Relaxed point defects in ZrMoO5 (C2/c)

Each is one defect in a periodic cell, named by the atoms that it adds and removes. Nearby atoms may have rearranged, and its site needn't be the most stable one. Unless it was free, the lattice is the bulk crystal's, which may come from another functional.

One interstitial F atom (FMo10O50Zr10, charge -1), loosely relaxed in r2SCAN:
71
Lattice="7.8217 4.0942 -6.9382 -3.693 8.1884 6.8835 4.5645 -8.1884 6.7739" pbc="T T T"
O 6.754 3.668 -5.287
O 6.163 6.174 -3.963
Zr 6.019 4.07 -3.466
O 5.805 1.969 -2.964
O 7.925 4.274 -2.649
O 9.097 0.288 -1.841
Mo 5.076 0.909 -1.752
O 5.011 4.431 -1.779
Mo 5.096 9.163 -1.768
O 6.29 -0.202 -1.114
O 8.63 -2.246 -0.586
O 4.446 1.945 -0.462
O 4.481 10.195 -0.47
Zr 8.189 -0.168 -0.104
F 8.137 4.153 -0.128
Zr 0 0.002 0.021
Zr 4.09 4.049 -0.046
O 7.762 1.805 0.391
O 3.811 6.177 0.352
O 10.101 0.025 0.9
O 5.844 4.007 1.136
O 1.884 8.203 1.095
O 1.803 0.108 1.205
Mo 7.329 3.112 1.511
O 2.974 3.755 1.578
O 7.324 -0.607 1.655
Mo 3.241 7.229 1.653
Mo 3.171 -0.842 1.786
O 4.562 8.248 2.228
O 8.628 -4.146 2.322
O 4.487 0.144 2.418
O 0.303 4.086 2.431
O 6.766 2.036 2.827
O 2.618 -1.96 3.033
O 2.719 6.187 2.964
Zr 6.451 0.023 3.337
Zr 2.277 -4.079 3.381
Zr 2.257 4.068 3.413
O 6.09 6.085 3.694
O 6.003 -2.089 3.778
O 2.001 2.065 3.964
O 4.218 3.988 4.323
O 8.366 -0.031 4.354
O 0.057 8.23 4.392
O 4.12 -4.14 4.47
O 1.333 4.742 5.049
Mo 5.537 4.976 4.951
Mo 5.446 -3.139 5.07
O 5.627 0.348 5.131
Mo 1.353 1.01 5.263
O 6.896 4.02 5.534
O 6.781 -4.133 5.631
O 2.759 0.024 5.673
O -1.388 4.116 5.8
O 4.873 -2.094 6.378
O 1.025 2.341 6.398
Zr 4.578 0.026 6.792
Zr 0.521 4.309 6.827
O 4.203 -6.101 7.215
O 4.216 2.136 7.192
O 0.09 6.387 7.323
O 2.414 4.341 7.845
Mo 3.573 -5.061 8.502
O 3.645 -0.361 8.518
Mo 3.599 3.19 8.474
O -0.445 3.85 8.535
O 0.747 -0.073 9.351
O 2.863 2.145 9.699
Zr 2.654 0.05 10.201
O 2.43 -2.064 10.669
O 1.935 0.402 12.036

One interstitial F atom (FMo10O50Zr10, atomic moments summing to 0.9 μB), loosely relaxed in r2SCAN:
71
Lattice="7.8217 4.0942 -6.9382 -3.693 8.1884 6.8835 4.5645 -8.1884 6.7739" pbc="T T T"
O 6.847 3.675 -5.294
O 6.355 6.16 -3.94
Zr 5.996 4.056 -3.506
O 5.598 1.971 -3.057
O 7.897 4.024 -2.542
O 9.17 0.411 -1.805
O 5.049 4.488 -1.815
Mo 5.075 9.116 -1.786
Mo 5.034 0.972 -1.706
O 6.355 -0.026 -1.099
O 8.576 -2.082 -0.536
O 4.513 10.195 -0.513
O 4.529 2.061 -0.415
Zr 8.251 0.028 -0.087
Zr 4.154 4.159 -0.051
O 7.927 2.109 0.42
O 3.885 6.251 0.362
O 10.138 0.003 0.942
O 1.999 8.302 0.886
O 1.884 0.007 1.006
O 6.004 4.188 1.01
Mo 3.207 -0.974 1.648
O 3.161 3.775 1.635
Mo 3.247 7.314 1.623
O 7.331 -0.42 1.654
Mo 7.259 3.149 1.69
O 8.648 -4.038 2.237
O 4.516 0.026 2.27
O 0.364 4.179 2.333
O 4.541 8.308 2.288
O 6.584 2.078 2.929
O 2.615 6.272 2.905
O 2.622 -1.998 2.956
Zr 6.388 -0.01 3.333
Zr 2.28 -4.085 3.397
Zr 2.257 4.187 3.365
O 1.885 2.078 3.724
O 6.026 -2.103 3.786
O 6.028 6.117 3.757
O 8.277 -0.012 4.384
O 4.134 4.081 4.43
O 4.161 -4.166 4.453
O -0.045 8.2 4.699
Mo 1.382 0.965 4.996
Mo 5.463 -3.158 5.079
O 5.432 0.3 5.109
O 1.326 4.533 5.103
Mo 5.462 5.062 5.052
O 2.768 0.028 5.486
O 6.805 4.087 5.643
O 6.817 -4.108 5.671
O -1.455 4.01 5.79
O 4.853 -2.134 6.391
O 0.807 1.954 6.351
Zr 4.564 -0.042 6.801
Zr 0.454 4.027 6.824
O 4.283 -6.085 7.189
O 4.366 2.053 7.253
O 0.124 6.144 7.276
O 2.34 4.007 7.861
O 2.753 -0.187 8.028
Mo 3.659 -5.053 8.488
Mo 3.696 3.087 8.514
O -0.493 3.709 8.557
F 4.546 -0.693 8.988
O 0.669 0.015 9.402
O 3.16 2.023 9.818
Zr 2.744 -0.057 10.206
O 2.441 -2.147 10.617
O 1.786 0.33 11.846
Zr 0.872 0.007 13.638

One interstitial F atom (FMo24O120Zr24, charge +1), relaxed in r2SCAN:
169
Lattice="-12.8221 0 -6.6644 0.8716 -8.1884 13.6574 0.8716 8.1884 13.6574" pbc="T T T"
O -10.973 -0.008 -5.619
O -4.568 0.001 -2.3
O -7.393 0.459 -1.647
Mo -11.449 0.918 -1.533
O -10.145 -0.084 -0.911
O -7.912 -2.097 -0.339
O -12.037 1.974 -0.245
Zr -8.22 0.003 0.077
Zr -12.375 -4.062 0.175
O -8.582 2.087 0.499
O -6.366 0.024 1.133
O -10.482 -3.991 1.199
O -10.511 4.11 1.179
O -0.934 -0.462 1.718
Mo -5.044 -0.965 1.773
O -9.21 -0.455 1.762
Mo -9.181 3.13 1.79
O -3.728 0.014 2.4
O -11.993 0.028 2.485
O -1.521 2.059 3.003
O -5.644 -2.006 3.06
O -9.749 2.049 3.06
Zr -10.067 -0.062 3.44
Zr -1.833 -0.035 3.445
Zr -5.968 -4.108 3.521
Zr -6.006 4.097 3.484
O -10.442 -2.121 3.922
O -2.164 -2.13 3.902
O -6.357 1.993 3.892
O -8.238 -0.082 4.546
O 0.046 -0.049 4.5
O -4.102 -4.138 4.58
O -4.141 3.998 4.584
O -6.943 -3.672 5.206
Mo -2.765 -3.164 5.196
Mo -11.049 -3.147 5.231
O -2.785 0.357 5.156
O -11.035 0.504 5.174
Mo -6.934 0.936 5.178
O -6.93 4.493 5.206
Mo -11.047 5.022 5.212
O -5.594 -0.015 5.803
O -1.502 4.016 5.813
O -9.715 4.055 5.833
O -9.749 -4.128 5.886
O -7.543 -6.204 6.493
O -3.342 -2.104 6.482
O -11.627 -2.036 6.48
O -7.545 1.976 6.462
O -11.674 6.04 6.511
Zr -11.847 0.077 6.801
Zr 0.422 4.069 6.826
Zr -7.848 -4.108 6.925
Zr -3.714 0 6.877
Zr -7.85 4.081 6.925
O 0.061 -1.975 7.233
O -4.016 2.095 7.341
O -8.193 -2.001 7.379
O -8.153 6.179 7.38
O -5.944 -4.061 7.928
O -1.837 0.061 7.946
O -10.129 0.03 8.035
O -5.989 4.073 8.007
O -0.496 -4.486 8.543
Mo -0.515 -0.936 8.538
O -0.549 3.702 8.526
Mo -4.638 -5.047 8.573
O -4.693 -0.438 8.561
Mo -4.645 3.119 8.634
O -8.86 3.682 8.602
O -8.73 -4.466 8.675
Mo -8.788 -0.963 8.667
Mo -8.763 7.226 8.662
O -3.311 -4.063 9.177
O -7.459 -8.138 9.285
O -11.513 -4.157 9.3
O -7.465 0.005 9.294
O -3.361 4.137 9.284
O -11.597 4.095 9.391
O -1.095 -1.988 9.829
O -1.121 6.203 9.826
O -5.245 -6.071 9.877
O -9.362 -2.018 9.949
O -5.217 2.046 9.907
O -9.338 6.171 9.953
Zr -5.582 -8.15 10.33
Zr -1.444 -4.091 10.25
Zr -5.548 -0.062 10.32
Zr -1.441 4.105 10.262
Zr -9.655 -4.14 10.411
Zr -9.655 4.075 10.388
O -1.749 -6.19 10.693
O -1.793 1.997 10.677
O -9.954 -6.229 10.842
O -5.868 -2.149 10.78
O -5.868 6.12 10.757
O -9.988 1.973 10.852
O 0.484 4.011 11.229
O 0.453 -4.135 11.295
O -3.636 -0.095 11.318
O -7.764 4.053 11.392
O -7.814 -4.136 11.514
Mo -2.351 -7.231 11.983
O -2.365 -3.682 11.973
O -6.484 0.365 12.03
Mo -2.361 0.938 11.96
O -2.264 4.474 12.042
Mo -6.451 5.047 12.026
O -10.696 -3.693 12.056
Mo -6.459 -3.165 12.098
O -10.626 4.483 12.078
Mo -10.581 0.951 12.161
O -0.993 0.025 12.613
O -5.126 4.065 12.636
O -1.05 8.128 12.591
O -5.145 -4.155 12.72
O -9.277 -0.06 12.755
O -3.003 1.968 13.236
O -2.914 -6.178 13.279
O -7.012 -2.091 13.379
O -11.107 2.019 13.454
Zr 0.835 8.128 13.64
Zr -3.229 -4.076 13.729
Zr -3.265 4.071 13.717
Zr -7.36 0.017 13.788
O 0.499 -6.15 14.062
O 0.575 2.064 14.103
O -3.565 -1.973 14.166
O -7.724 2.116 14.19
O -3.569 6.173 14.15
O -1.341 -4.056 14.757
O -5.478 0.066 14.823
O -1.393 4.04 14.808
O -0.373 -0.577 15.192
Mo -0.048 -5.095 15.363
O -4.158 -4.474 15.45
Mo -0.049 3.087 15.41
O -4.202 3.699 15.435
Mo -4.167 -0.929 15.455
O -8.329 -0.4 15.477
Mo -8.322 3.166 15.479
F 0.621 -1.401 15.914
O -6.998 -4.062 16.065
O -2.85 0.054 16.098
O -6.995 4.115 16.133
O -11.171 0.061 16.154
O -4.775 -1.988 16.726
O -0.606 1.972 16.666
O -8.955 2.116 16.748
Zr -9.274 0.015 17.183
Zr -1.033 -0.029 17.283
O -9.599 -2.091 17.597
O -1.39 -2.116 17.594
O -5.412 1.983 17.617
O -7.364 -0.03 18.204
O 0.853 0.002 18.253
O -2.02 0.434 18.806
Mo -1.962 -3.202 18.868
O -10.148 0.363 18.939
Mo -6.055 0.929 18.875
O -4.767 -0.086 19.529
O -0.583 4.019 19.464
O -2.552 -2.143 20.157
Zr -2.908 -0.067 20.597
O 0.975 -2.01 20.931
O -3.191 2.046 20.974
O -0.977 0.007 21.524
Mo 0.353 -0.949 22.19
O -3.8 -0.449 22.267

One interstitial H atom (HMo10O50Zr10, atomic moments summing to 0.6 μB), loosely relaxed in r2SCAN:
71
Lattice="7.8217 4.0942 -6.9382 -3.693 8.1884 6.8835 4.5645 -8.1884 6.7739" pbc="T T T"
O 6.877 3.694 -5.224
O 6.288 6.194 -3.928
Zr 10.094 0.013 -3.549
Zr 5.98 4.091 -3.488
O 5.681 1.994 -3.035
O 7.896 4.133 -2.518
O 9.149 0.371 -1.822
Mo 5.055 0.935 -1.768
O 5.071 4.489 -1.757
Mo 5.054 9.147 -1.769
O 6.347 -0.089 -1.144
O 8.593 -2.147 -0.537
O 4.461 1.983 -0.474
O 4.457 10.196 -0.482
Zr 12.379 -4.083 -0.158
Zr 8.227 -0.068 -0.1
Zr 4.115 4.084 -0.054
H 8.225 4.148 -0.082
O 7.842 1.992 0.401
O 3.793 6.198 0.365
O 10.11 0.035 0.946
O 1.857 0.073 1.104
O 5.95 4.081 1.077
O 1.88 8.241 1.053
O 7.311 -0.47 1.63
O 3.147 3.718 1.643
Mo 3.215 7.261 1.65
Mo 3.188 -0.906 1.707
Mo 7.291 3.1 1.663
O 8.65 -4.071 2.259
O 4.507 0.069 2.344
O 4.537 8.251 2.263
O 0.366 4.149 2.355
O 2.61 -1.982 2.981
O 6.709 2.058 2.961
O 2.637 6.223 2.95
Zr 6.415 -0.037 3.358
Zr 2.269 4.139 3.378
O 6.042 -2.121 3.779
O 1.985 2.044 3.782
O 6.068 6.096 3.754
O 8.314 -0.051 4.382
O 4.175 4.048 4.399
O 4.141 -4.148 4.462
O 0.041 8.166 4.461
Mo 5.495 5.025 5.03
Mo 5.464 -3.163 5.078
O 5.528 0.384 5.089
Mo 1.392 1.01 5.081
O 1.365 4.576 5.1
O 6.833 4.047 5.633
O 6.8 -4.145 5.669
O 2.717 0.01 5.675
O -1.431 4.091 5.789
O 0.849 2.127 6.339
O 4.885 -2.103 6.367
Zr 4.559 0.008 6.784
Zr 0.454 4.191 6.835
O 4.207 -6.081 7.206
O 4.206 2.115 7.201
O 0.093 6.266 7.274
O 2.339 4.203 7.875
Mo 3.619 -5.035 8.5
O 3.627 -0.38 8.504
Mo 3.624 3.168 8.494
O -0.47 3.735 8.553
O 0.777 -0.012 9.271
O 2.993 2.117 9.764
Zr 2.695 0.018 10.222
O 2.374 -2.084 10.653
O 1.856 0.419 11.984

One interstitial Ag atom (AgMo10O50Zr10, charge +1), relaxed in r2SCAN:
71
Lattice="7.8217 4.0942 -6.9382 -3.693 8.1884 6.8835 4.5645 -8.1884 6.7739" pbc="T T T"
O 6.81 3.668 -5.284
O 6.409 6.14 -3.852
Zr 6.009 4.066 -3.484
O 5.627 1.966 -3.086
O 7.902 3.987 -2.463
Mo 5.014 0.927 -1.811
O 5.065 4.449 -1.775
Mo 5.062 9.116 -1.771
O 9.39 0.545 -1.616
O 6.345 -0.086 -1.215
O 8.477 -2.172 -0.563
O 4.432 1.972 -0.522
O 4.488 10.174 -0.484
Zr 8.148 -0.134 -0.143
Zr 4.128 12.274 -0.058
Zr 4.131 4.103 -0.047
O 7.838 2.046 0.315
O 3.837 6.227 0.435
O 10.088 -0.119 0.997
O 1.882 0.054 1.012
O 5.979 4.141 1.01
O 1.91 8.281 1.106
O 7.39 -0.357 1.634
Mo 7.283 3.123 1.609
Mo 3.197 -0.935 1.658
O 3.161 3.723 1.656
Mo 3.231 7.268 1.719
O 8.627 -4.01 2.314
O 4.542 0.036 2.259
O 0.346 4.194 2.363
O 4.523 8.245 2.419
O 6.713 2.1 2.925
O 2.591 -1.947 2.97
O 2.599 6.218 2.977
Zr 6.41 0.005 3.329
Zr 2.311 -4.05 3.446
Zr 2.243 4.117 3.377
O 6.119 -2.084 3.723
O 1.84 2.038 3.751
O 6.051 6.152 3.793
O 4.192 4.017 4.337
O 8.285 -0.043 4.403
O 0.017 8.133 4.405
O 4.207 -4.093 4.469
Mo 5.543 -3.106 5.043
O 5.477 0.42 5.04
Mo 5.462 5.018 5.017
Mo 1.337 0.983 5.069
O 1.439 4.5 5.18
O 6.841 -4.114 5.661
O 2.746 0.099 5.654
O 6.792 4.071 5.654
O -1.444 4.028 5.807
O 4.977 -2.019 6.324
O 0.718 1.988 6.384
Zr 4.675 0.149 6.793
Zr 0.428 4.082 6.837
Ag 2.516 -2.055 6.861
O 4.299 -6.104 7.232
O 4.317 2.178 7.226
O 0.079 6.189 7.263
O 2.317 4.117 7.919
O 3.459 -0.527 8.302
Mo 3.667 -5.096 8.538
Mo 3.657 3.174 8.54
O -0.433 3.796 8.649
O 0.808 0.007 9.115
O 3.088 2.042 9.775
Zr 2.686 -0.038 10.171
O 2.405 -2.146 10.631
O 1.706 0.293 11.833

One interstitial Ag atom (AgMo10O50Zr10, charge +3), loosely relaxed in r2SCAN:
71
Lattice="7.8217 4.0942 -6.9382 -3.693 8.1884 6.8835 4.5645 -8.1884 6.7739" pbc="T T T"
O 6.942 3.791 -5.205
O 6.139 6.291 -4.026
Zr 5.875 4.186 -3.532
O 5.631 2.063 -3.122
O 7.84 4.144 -2.524
Mo 5.024 0.973 -1.896
O 5.133 4.514 -1.735
Mo 5.015 9.113 -1.695
O 9.449 0.83 -1.507
O 6.374 -0.042 -1.291
O 4.421 1.977 -0.592
O 8.617 -2.05 -0.467
O 4.487 10.228 -0.435
Zr 8.067 -0.06 -0.123
Zr 4.129 4.095 -0.052
Zr 0.04 0.048 0.051
O 7.746 2.086 0.327
O 3.828 6.21 0.482
O 1.963 0.117 0.95
O 10.161 0.319 0.921
O 5.933 4.173 1.087
O 1.886 8.242 1.184
Mo 3.239 -0.926 1.585
O 3.143 3.664 1.64
O 7.478 -0.336 1.666
Mo 7.229 3.139 1.657
Mo 3.227 7.216 1.787
O 8.57 -4.107 2.236
O 4.621 0.006 2.159
O 0.415 4.043 2.415
O 4.502 8.192 2.529
O 2.602 -1.894 2.923
O 6.668 2.096 2.964
O 2.609 6.128 3.008
Zr 6.408 0.003 3.333
Zr 2.352 -3.976 3.396
Zr 2.378 4.007 3.424
O 6.155 -2.091 3.71
O 2.108 1.901 3.917
O 6.11 6.253 3.882
O 0.061 8.174 4.252
O 4.248 4.119 4.432
O 4.202 -4.06 4.473
O 8.198 -0.008 4.508
Mo 5.594 -3.132 5.017
O 5.341 0.343 5.003
Mo 1.383 0.856 5.118
O 1.327 4.392 5.111
Mo 5.541 5.114 5.095
O 6.89 -4.17 5.584
O 2.663 -0.317 5.742
O 6.857 4.126 5.685
O -1.53 3.976 5.879
O 5.086 -2.08 6.35
O 0.807 1.903 6.403
Ag 2.499 -2.044 6.8
Zr 4.753 0.065 6.793
Zr 0.389 4.043 6.783
O 4.202 2.055 7.139
O 4.187 -5.999 7.201
O 0.071 6.146 7.209
O 2.264 4.058 7.877
O 3.365 -0.823 8.173
Mo 3.613 -4.949 8.485
Mo 3.586 3.078 8.462
O -0.479 3.795 8.651
O 0.796 -0.023 9.142
O 3.026 1.935 9.677
Zr 2.648 -0.117 10.214
O 2.392 -2.202 10.679
O 1.786 0.295 11.844

One interstitial Ag atom (AgMo10O50Zr10, charge +2, atomic moments summing to 0.9 μB), loosely relaxed in r2SCAN:
71
Lattice="7.8217 4.0942 -6.9382 -3.693 8.1884 6.8835 4.5645 -8.1884 6.7739" pbc="T T T"
O 6.903 3.714 -5.239
O 6.209 6.214 -3.968
Zr 5.941 4.124 -3.512
O 5.647 2.009 -3.093
O 7.876 4.106 -2.513
Mo 5.023 0.945 -1.85
O 5.132 4.474 -1.738
Mo 5.04 9.111 -1.724
O 9.416 0.693 -1.562
O 6.353 -0.084 -1.245
O 4.429 1.97 -0.554
O 8.567 -2.11 -0.497
O 4.502 10.205 -0.455
Zr 8.103 -0.097 -0.132
Zr 4.127 4.094 -0.052
Zr 0.025 0.03 0.022
O 7.768 2.065 0.314
O 3.82 6.218 0.446
O 10.137 0.15 0.949
O 1.928 0.107 0.978
O 5.942 4.159 1.072
O 1.904 8.277 1.139
Mo 3.215 -0.922 1.617
Mo 7.244 3.126 1.635
O 3.136 3.708 1.641
O 7.453 -0.351 1.661
Mo 3.229 7.244 1.743
O 4.592 0.018 2.192
O 8.596 -4.087 2.286
O 0.381 4.08 2.406
O 4.522 8.208 2.464
O 2.592 -1.907 2.947
O 6.685 2.094 2.95
O 2.598 6.18 2.983
Zr 6.409 0.003 3.334
Zr 2.331 -3.998 3.426
Zr 2.312 4.066 3.407
O 6.137 -2.089 3.719
O 2.044 1.976 3.863
O 6.102 6.214 3.857
O 0.04 8.164 4.316
O 4.224 4.094 4.384
O 4.204 -4.066 4.481
O 8.227 -0.017 4.476
Mo 5.578 -3.121 5.034
O 5.368 0.356 5.008
Mo 1.382 0.924 5.104
O 1.362 4.472 5.141
Mo 5.514 5.073 5.065
O 6.88 -4.156 5.598
O 2.685 -0.148 5.72
O 6.824 4.084 5.672
O -1.494 3.988 5.853
O 5.055 -2.06 6.356
O 0.789 1.957 6.405
Ag 2.5 -2.046 6.803
Zr 4.716 0.102 6.801
Zr 0.406 4.063 6.811
O 4.206 -6.053 7.201
O 4.252 2.114 7.167
O 0.059 6.171 7.232
O 2.3 4.104 7.885
O 3.405 -0.69 8.232
Mo 3.615 -5.019 8.503
Mo 3.613 3.119 8.49
O -0.444 3.813 8.662
O 0.795 -0.021 9.126
O 3.03 1.975 9.699
Zr 2.667 -0.094 10.182
O 2.403 -2.186 10.658
O 1.75 0.282 11.831

One interstitial Cl atom (ClMo10O50Zr10, charge -1), loosely relaxed in r2SCAN:
71
Lattice="7.8217 4.0942 -6.9382 -3.693 8.1884 6.8835 4.5645 -8.1884 6.7739" pbc="T T T"
O 7.024 3.694 -5.174
O 6.292 6.168 -3.941
Zr 6.025 4.051 -3.475
O 5.599 1.972 -3.168
O 7.881 4.135 -2.376
O 9.061 0.418 -1.893
Mo 4.902 0.9 -1.927
O 5.044 4.438 -1.79
Mo 5.096 9.133 -1.761
O 6.256 0.124 -1.061
O 3.951 1.913 -0.867
O 8.536 -2.084 -0.564
O 4.487 10.196 -0.493
Zr 8.186 0.027 -0.138
Zr 0.062 0.03 0.006
Zr 4.229 3.934 -0.033
O 3.66 6.154 0.288
O 8.267 2.077 0.451
O 5.675 2.658 0.819
O 10.132 -0.035 0.882
Cl 6.34 5.218 1.025
O 1.931 8.298 1.037
O 1.943 0.113 1.071
O 7.292 -0.441 1.585
Mo 7.276 2.977 1.602
O 3.118 3.808 1.621
Mo 3.234 7.229 1.594
Mo 3.261 -0.871 1.697
O 8.72 -4.056 2.22
O 4.65 8.135 2.153
O 4.578 0.094 2.336
O 0.347 4.155 2.416
O 2.656 6.234 2.931
O 2.636 -1.921 2.978
O 7.005 2.032 3.078
Zr 2.319 -4.022 3.397
Zr 6.504 -0.036 3.37
Zr 2.293 4.145 3.379
O 6.144 -2.122 3.799
O 1.996 2.046 3.807
O 6.176 6.171 3.862
O 0.083 7.969 4.228
O 4.243 4.091 4.345
O 8.37 -0.117 4.436
O 4.148 -4.075 4.53
O 5.453 0.38 5.007
Mo 5.534 -3.141 5.113
Mo 1.426 1.011 5.123
O 1.445 4.64 5.123
Mo 5.523 5.075 5.065
O 6.812 -4.167 5.691
O 2.73 -0.002 5.702
O 6.841 4.109 5.744
O -1.369 4.106 5.82
O 4.997 -2.074 6.421
O 0.937 2.116 6.406
Zr 4.634 0.017 6.788
Zr 0.529 4.202 6.837
O 4.306 -6.075 7.228
O 4.298 2.126 7.182
O 0.167 6.288 7.275
O 2.431 4.2 7.848
O 3.57 -0.385 8.411
Mo 3.64 -5.049 8.504
Mo 3.7 3.162 8.482
O -0.315 3.878 8.613
O 0.748 0.012 9.218
O 3.065 2.099 9.742
Zr 2.582 -0.007 10.104
O 2.386 -2.133 10.628
O 1.923 0.351 11.967

One interstitial Cl atom (ClMo10O50Zr10, charge +1), loosely relaxed in r2SCAN:
71
Lattice="7.8217 4.0942 -6.9382 -3.693 8.1884 6.8835 4.5645 -8.1884 6.7739" pbc="T T T"
O 6.829 3.717 -5.311
O 6.4 6.138 -3.925
Zr 6.03 4.017 -3.529
Zr 9.954 0.1 -3.35
O 5.699 1.932 -3.088
O 7.916 3.992 -2.523
O 5.066 4.548 -1.853
O 9.047 0.522 -1.756
Mo 5.067 0.897 -1.8
Mo 5.067 9.115 -1.773
O 6.348 -0.1 -1.136
O 4.447 1.974 -0.547
O 4.476 10.184 -0.504
O 8.48 -2.21 -0.432
Zr 4.168 4.087 -0.171
Zr 8.193 -0.136 0.001
O 3.85 6.195 0.323
O 7.936 1.98 0.392
O 6.025 4.021 0.916
O 10.093 -0.061 0.965
O 1.877 0.035 1.008
O 1.899 8.196 1.027
O 7.176 -0.429 1.615
Mo 7.313 3.05 1.626
O 3.25 3.777 1.597
Mo 3.253 7.226 1.621
Mo 3.173 -0.955 1.668
O 8.672 -4.04 2.245
O 4.466 0.015 2.329
O 0.403 4.132 2.323
O 4.562 8.241 2.25
O 6.686 2.046 2.929
O 2.686 6.166 2.895
O 2.535 -1.999 2.952
Zr 2.323 4.033 3.266
Zr 6.38 -0.029 3.415
O 1.994 1.956 3.648
O 6.025 -2.127 3.791
O 5.82 6.187 3.87
O 8.292 -0.062 4.395
O 4.127 3.955 4.446
O 4.058 -4.097 4.524
O 0.068 8.079 4.45
O 5.369 0.423 5.027
Mo 1.386 0.957 4.984
O 1.422 4.697 5.004
Mo 5.455 -3.169 5.093
Mo 5.383 5.004 5.094
O 6.797 4.096 5.609
O 6.791 -4.17 5.652
O 2.679 0.03 5.711
O -1.4 4.082 5.8
O 0.762 2.121 6.148
O 4.938 -2.107 6.398
Zr 0.59 4.222 6.624
Zr 4.578 -0.003 6.807
O 4.263 -6.089 7.186
O 4.336 2.102 7.235
O 0.113 6.196 7.26
O 2.356 4.098 7.808
O 3.507 -0.388 8.419
Mo 3.659 -5.079 8.494
Mo 3.69 3.143 8.498
O -0.424 3.819 8.584
Cl 0.146 2.246 8.941
O 0.815 -0.06 9.216
O 3.157 2.072 9.794
Zr 2.757 -0.03 10.223
O 2.396 -2.129 10.647
O 1.747 0.435 11.868
Zr 0.869 0.008 13.598

One interstitial Cl atom (ClMo10O50Zr10, atomic moments summing to 0.8 μB), loosely relaxed in r2SCAN:
71
Lattice="7.8217 4.0942 -6.9382 -3.693 8.1884 6.8835 4.5645 -8.1884 6.7739" pbc="T T T"
O 6.912 3.624 -5.224
O 6.357 6.07 -3.901
Zr 5.984 3.977 -3.473
O 5.584 1.902 -3.042
O 7.925 3.984 -2.49
O 9.205 0.453 -1.789
Mo 4.983 0.904 -1.707
O 5.165 4.458 -1.737
Mo 5.042 9.063 -1.744
O 6.284 -0.14 -1.117
O 8.421 -2.13 -0.624
O 4.42 10.122 -0.476
O 4.477 1.997 -0.416
Zr 8.179 -0.034 -0.163
Zr 4.111 4.103 -0.069
O 7.727 2.087 0.29
O 3.811 6.21 0.319
O 10.066 -0.287 0.871
O 2.03 8.354 0.886
O 1.869 0.004 0.986
O 5.938 4.192 1.054
Mo 3.184 -0.959 1.641
Mo 7.236 3.149 1.608
O 3.129 3.757 1.626
Mo 3.223 7.292 1.587
O 7.416 -0.314 1.658
O 8.637 -4.155 2.304
O 4.506 0.033 2.282
O 0.267 4.18 2.33
O 4.567 8.212 2.276
O 2.568 -1.986 2.933
O 6.652 2.11 2.907
O 2.499 6.279 2.851
Zr 6.388 0 3.298
Zr 2.164 4.203 3.317
Zr 2.284 -4.079 3.407
O 6.073 -2.103 3.651
O 1.77 2.089 3.683
O 6.056 6.112 3.767
O 4.128 4.061 4.301
O 8.299 -0.088 4.363
O 4.153 -4.064 4.508
O -0.093 8.164 4.661
Mo 5.572 -3.142 4.99
Mo 1.355 0.998 5
Mo 5.414 5.029 5.003
O 5.605 0.448 5.099
O 1.402 4.521 5.134
O 6.892 -4.187 5.517
O 2.819 0.155 5.504
O 6.74 4.07 5.685
O -1.461 3.985 5.843
O 5.19 -2.04 6.3
O 0.767 1.982 6.35
Zr 4.609 0.031 6.705
Zr 8.635 4.023 6.702
Zr 0.438 4.066 6.828
O 4.338 -6.176 7.225
O 4.196 2.103 7.166
O 0.09 6.169 7.252
Cl 2.823 -1.608 7.844
O 2.351 4.159 7.85
Mo 3.64 -5.171 8.497
Mo 3.606 3.113 8.491
O -0.371 3.739 8.628
O 4.251 -0.069 8.809
O 0.755 0.024 9.181
O 2.897 2.061 9.72
Zr 2.635 -0.059 10.2
O 2.404 -2.144 10.72
O 1.785 0.324 11.894

One interstitial Mg atom (MgMo10O50Zr10, charge +2), loosely relaxed in r2SCAN:
71
Lattice="7.8217 4.0942 -6.9382 -3.693 8.1884 6.8835 4.5645 -8.1884 6.7739" pbc="T T T"
O 6.997 3.673 -5.139
O 6.098 6.306 -4.057
Zr 5.959 4.227 -3.535
O 5.612 2.079 -3.123
O 9.136 0.626 -1.948
Mo 5.016 0.985 -1.891
Mo 5.007 9.041 -1.772
O 5.304 4.463 -1.668
O 6.378 0.14 -1.142
O 4.24 1.981 -0.675
O 4.365 10.116 -0.535
O 8.532 -1.84 -0.4
Zr 8.336 0.377 -0.237
Zr 4.147 4.063 -0.132
O 8.237 2.398 0.158
O 3.799 6.151 0.401
O 1.972 -0.166 0.804
O 10.212 0.174 0.79
O 5.925 3.643 1.043
O 1.813 8.154 1.086
Mo 3.282 -1.141 1.471
O 7.228 0.731 1.615
O 3.247 3.67 1.626
Mo 3.172 7.172 1.693
Mo 7.187 2.715 1.804
O 4.629 -0.17 2.094
O 8.569 -4.008 2.342
O 8.512 3.82 2.324
O 0.42 4.085 2.346
O 4.476 8.158 2.324
O 2.658 -2.123 2.787
O 2.579 6.114 2.972
Zr 2.374 3.962 3.28
Zr 6.41 8.144 3.324
Zr 6.276 0.12 3.416
O 6.506 2.233 3.394
O 2.499 1.856 3.505
O 6.09 -2.021 3.75
O 6.022 6.136 3.942
O 8.232 -0.082 4.304
O 0.131 0.513 4.25
O 0.091 8.075 4.303
O 4.18 -4.085 4.373
O 3.975 4.255 4.669
Mo 1.494 1.367 4.902
Mo 5.483 -3.081 5.02
O 5.277 0.461 5.021
O 1.173 3.324 4.968
Mo 5.368 5.18 5.266
O 6.827 -4.051 5.619
O 2.627 0.169 5.677
O -1.535 3.938 5.841
O 6.645 4.164 5.932
O 4.864 -2.055 6.32
Zr 8.645 4.038 6.747
Zr 4.569 0.043 6.798
O 0.875 1.682 6.761
Zr 0.333 3.681 6.933
O 0.163 5.895 7.14
O 4.244 -6.106 7.208
O 4.31 2.118 7.309
Mg 1.508 -0.096 7.368
O 2.257 4.045 7.869
O 3.217 -0.294 8.293
Mo 3.623 -4.989 8.419
O -0.645 3.375 8.545
Mo 3.608 3.132 8.567
O 3.015 2.036 9.812
Zr 2.688 -0.087 10.32
O 2.45 -2.193 10.696
O 1.654 0.36 11.874
